Relaxed structures: In(101) on Y2Si2O7(111) (thortveitite structure)

The metal film is strained to fit the substrate, and the learned potential PET-MAD placed it. DFT then relaxed the substrate's upper half and the film's two nearest planes, with the rest of the film rigid.

The interface (36 In, 42 O, 12 Si and 12 Y atoms), relaxed in r2SCAN+rVV10:
102
Lattice="5.6481 0 0 -1.7588 15.4886 0 0 0 30.2196" pbc="T T F"
O 1.172 7.568 5.5
O 0.292 15.313 5.5
O 0.054 3.977 5.797
O -0.826 11.721 5.797
Y 1.743 5.251 6.072
Y 0.864 12.995 6.072
O 4.451 1.606 6.3
O 3.572 9.35 6.3
Si 3.179 0.519 6.473
Si 2.3 8.263 6.473
O 3.159 3.855 6.63
O 2.28 11.599 6.63
Si 4.641 3.266 6.777
O 3.194 6.92 6.782
Si 3.761 11.01 6.777
O 2.315 14.665 6.782
Y -0.486 7.64 7.173
Y -1.365 15.384 7.173
O 2.208 1.176 7.596
O 1.328 8.92 7.596
O 0.812 6.021 7.923
O -0.067 13.765 7.923
O 5.217 3.315 8.317
O 4.338 11.06 8.317
O 5.523 0.644 9.217
Y 1.426 2.353 9.202
O 4.643 8.388 9.217
Y 0.546 10.097 9.202
Si 1.464 5.828 9.404
Si 0.585 13.572 9.404
O 2.34 4.454 9.479
O 1.461 12.198 9.479
O 2.429 7.075 9.834
O 1.55 14.82 9.834
O 2.519 9.66 10.224
Si 4.287 0.555 10.287
O 3.397 1.916 10.257
Y 4.317 3.968 10.286
Si 3.404 8.301 10.275
Y 3.436 11.707 10.293
O 0.182 5.721 10.421
O -0.697 13.467 10.422
O 0.493 2.973 11.225
O -0.402 10.714 11.245
O 4.903 0.323 11.787
O 4.028 8.059 11.767
O 3.55 5.049 11.997
O 2.68 12.792 11.998
Y -0.345 6.424 12.463
Y -1.213 14.169 12.466
O 1.674 7.041 12.745
Si 0.885 3.003 12.807
Si 0.104 10.735 12.797
O 0.814 14.765 12.783
O 1.492 9.99 13.013
Si 2.524 5.685 13.068
Si 1.667 13.409 13.095
O 2.143 2.106 13.176
O 1.258 4.62 13.247
O 0.381 12.36 13.262
Y 3.776 0.971 13.735
O 5.229 2.657 13.711
Y 2.943 8.72 13.71
O -1.051 10.186 13.796
O 3.61 6.338 14.124
O 2.776 14.041 14.137
In -0.254 3.549 15.926
In -0.691 10.762 16.123
In 3.427 5.76 16.515
In 2.989 13.089 16.459
In 0.651 7.017 16.625
In 2.414 2.532 16.786
In 2.104 9.798 16.79
In 0.246 14.467 16.772
In 5.012 0.718 16.995
In -0.836 9.553 19.14
In 4.473 2.952 19.246
In 1.665 4.549 19.156
In 1.469 0.959 19.33
In 4.653 6.186 19.308
In 1.943 7.92 19.313
In 2.099 11.397 19.317
In -0.668 12.873 19.269
In 2.301 14.636 19.372
In 3.186 0.84 21.938
In 0.48 2.561 21.938
In 3.422 4.282 21.938
In 0.717 6.003 21.938
In 3.659 7.724 21.938
In 0.953 9.445 21.938
In 3.896 11.166 21.938
In 1.19 12.887 21.938
In -1.515 14.608 21.938
In 5.171 1.007 24.637
In 2.466 2.728 24.637
In -0.24 4.449 24.637
In 2.702 6.17 24.637
In -0.003 7.891 24.637
In 2.939 9.612 24.637
In 0.233 11.333 24.637
In 3.176 13.054 24.637
In 0.47 14.775 24.637

The substrate's slab alone (42 O, 12 Si and 12 Y atoms), relaxed in r2SCAN+rVV10:
66
Lattice="5.6481 0 0 -1.7588 15.4886 0 0 0 30.2196" pbc="T T F"
O 1.172 7.568 5.5
O 0.292 15.313 5.5
O 0.054 3.977 5.797
O -0.826 11.721 5.797
Y 1.743 5.251 6.072
Y 0.864 12.995 6.072
O 4.451 1.606 6.3
O 3.572 9.35 6.3
Si 3.179 0.519 6.473
Si 2.3 8.263 6.473
O 3.159 3.855 6.63
O 2.28 11.599 6.63
Si 4.641 3.266 6.777
O 3.194 6.92 6.782
Si 3.761 11.01 6.777
O 2.315 14.665 6.782
Y -0.486 7.64 7.173
Y -1.365 15.384 7.173
O 2.208 1.176 7.596
O 1.328 8.92 7.596
O 0.812 6.021 7.923
O -0.067 13.765 7.923
O 5.217 3.315 8.317
O 4.338 11.06 8.317
O 5.523 0.644 9.217
Y 1.426 2.353 9.202
O 4.643 8.388 9.217
Y 0.546 10.097 9.202
Si 1.464 5.828 9.404
Si 0.585 13.572 9.404
O 2.34 4.454 9.479
O 1.461 12.198 9.479
O 2.429 7.075 9.834
O 1.55 14.82 9.834
Si 4.286 0.549 10.264
O 3.396 1.911 10.285
Y 4.319 3.97 10.314
Si 3.406 8.294 10.262
O 2.519 9.655 10.262
Y 3.439 11.71 10.319
O 0.174 5.723 10.412
O -0.708 13.467 10.41
O 0.523 3.014 11.254
O -0.369 10.756 11.271
O 4.936 0.303 11.735
O 4.052 8.038 11.734
O 3.521 5.043 12.026
O 2.661 12.776 12.045
Y -0.353 6.372 12.485
Y -1.232 14.131 12.483
O 0.774 14.789 12.703
O 1.644 7.051 12.761
Si 0.86 3.033 12.869
Si 0.052 10.774 12.868
Si 2.529 5.717 13.12
Si 1.651 13.467 13.113
O 1.406 9.991 13.166
O 2.113 2.137 13.269
O 1.254 4.652 13.319
O 0.37 12.411 13.324
Y 3.817 1.016 13.531
Y 2.99 8.748 13.556
O 5.192 2.623 13.687
O 4.483 10.243 13.765
O 3.621 6.438 14.118
O 2.722 14.211 14.116

The strained film alone (36 In atoms), relaxed in r2SCAN+rVV10:
36
Lattice="5.6481 0 0 -1.7588 15.4886 0 0 0 30.2196" pbc="T T F"
In -0.164 7.551 16.631
In 5.03 0.709 16.67
In 2.389 2.414 16.697
In -0.294 4.175 16.653
In 2.59 5.942 16.692
In 2.831 9.381 16.678
In 0.025 11.03 16.732
In 2.937 12.816 16.714
In 0.272 14.495 16.687
In 1.364 0.917 19.317
In 4.344 2.671 19.307
In 1.614 4.362 19.281
In 4.563 6.05 19.303
In 1.852 7.787 19.314
In -0.867 9.472 19.318
In 2.051 11.247 19.295
In -0.656 12.932 19.293
In 2.301 14.699 19.316
In 3.186 0.84 21.938
In 0.48 2.561 21.938
In 3.422 4.282 21.938
In 0.717 6.003 21.938
In 3.659 7.724 21.938
In 0.953 9.445 21.938
In 3.896 11.166 21.938
In 1.19 12.887 21.938
In -1.515 14.608 21.938
In 5.171 1.007 24.637
In 2.466 2.728 24.637
In -0.24 4.449 24.637
In 2.702 6.17 24.637
In -0.003 7.891 24.637
In 2.939 9.612 24.637
In 0.233 11.333 24.637
In 3.176 13.054 24.637
In 0.47 14.775 24.637

The substrate's slab alone (42 O, 12 Si and 12 Y atoms), relaxed in r2SCAN+rVV10:
66
Lattice="5.6481 0 0 -1.7588 15.4886 0 0 0 30.2196" pbc="T T F"
O 1.172 7.568 5.5
O 0.292 15.313 5.5
O 0.054 3.977 5.797
O -0.826 11.721 5.797
Y 1.743 5.251 6.072
Y 0.864 12.995 6.072
O 4.451 1.606 6.3
O 3.572 9.35 6.3
Si 3.179 0.519 6.473
Si 2.3 8.263 6.473
O 3.159 3.855 6.63
O 2.28 11.599 6.63
Si 4.641 3.266 6.777
O 3.194 6.92 6.782
Si 3.761 11.01 6.777
O 2.315 14.665 6.782
Y -0.486 7.64 7.173
Y -1.365 15.384 7.173
O 2.208 1.176 7.596
O 1.328 8.92 7.596
O 0.812 6.021 7.923
O -0.067 13.765 7.923
O 5.217 3.315 8.317
O 4.338 11.06 8.317
O 5.523 0.644 9.217
Y 1.426 2.353 9.202
O 4.643 8.388 9.217
Y 0.546 10.097 9.202
Si 1.464 5.828 9.404
Si 0.585 13.572 9.404
O 2.34 4.454 9.479
O 1.461 12.198 9.479
O 2.429 7.075 9.834
O 1.55 14.82 9.834
O 3.4 1.915 10.242
O 2.521 9.659 10.242
Si 4.283 0.553 10.257
Y 4.316 3.966 10.317
Si 3.403 8.297 10.257
Y 3.437 11.711 10.317
O 0.176 5.724 10.413
O -0.703 13.468 10.413
O 0.511 3.015 11.279
O -0.368 10.76 11.279
O 4.932 0.306 11.729
O 4.053 8.051 11.729
O 3.522 5.075 12.021
O 2.643 12.82 12.021
Y -0.344 6.39 12.479
Y -1.223 14.134 12.479
O 1.648 7.094 12.777
O 0.768 14.838 12.776
Si 0.993 3.042 12.86
Si 0.114 10.786 12.861
O 2.407 2.346 13.105
Si 2.533 5.754 13.117
O 1.527 10.09 13.105
Si 1.654 13.498 13.117
O 1.25 4.692 13.314
O 0.371 12.437 13.314
Y 3.912 1.028 13.565
Y 3.033 8.772 13.565
O -0.162 2.436 13.8
O -1.041 10.18 13.8
O 3.633 6.458 14.118
O 2.754 14.202 14.118

The strained film alone (36 In atoms), relaxed in r2SCAN+rVV10:
36
Lattice="5.6481 0 0 -1.7588 15.4886 0 0 0 30.2196" pbc="T T F"
In 4.853 0.922 16.162
In 2.147 2.643 16.162
In 5.09 4.364 16.162
In 2.384 6.085 16.162
In -0.321 7.806 16.162
In 2.621 9.527 16.162
In -0.085 11.248 16.162
In 2.858 12.969 16.162
In 0.152 14.69 16.162
In 1.228 1.085 18.791
In 4.17 2.806 18.791
In 1.465 4.527 18.791
In 4.407 6.248 18.791
In 1.701 7.969 18.791
In -1.004 9.69 18.791
In 1.938 11.411 18.791
In -0.768 13.132 18.791
In 2.175 14.853 18.791
In 3.195 1.238 21.405
In 0.49 2.959 21.405
In 3.432 4.68 21.405
In 0.726 6.401 21.405
In 3.669 8.122 21.405
In 0.963 9.843 21.405
In 3.905 11.564 21.405
In 1.2 13.285 21.405
In -1.506 15.006 21.405
In 5.181 1.405 24.104
In 2.475 3.126 24.104
In -0.23 4.847 24.104
In 2.712 6.568 24.104
In 0.006 8.289 24.104
In 2.949 10.01 24.104
In 0.243 11.731 24.104
In 3.185 13.452 24.104
In 0.48 15.173 24.104
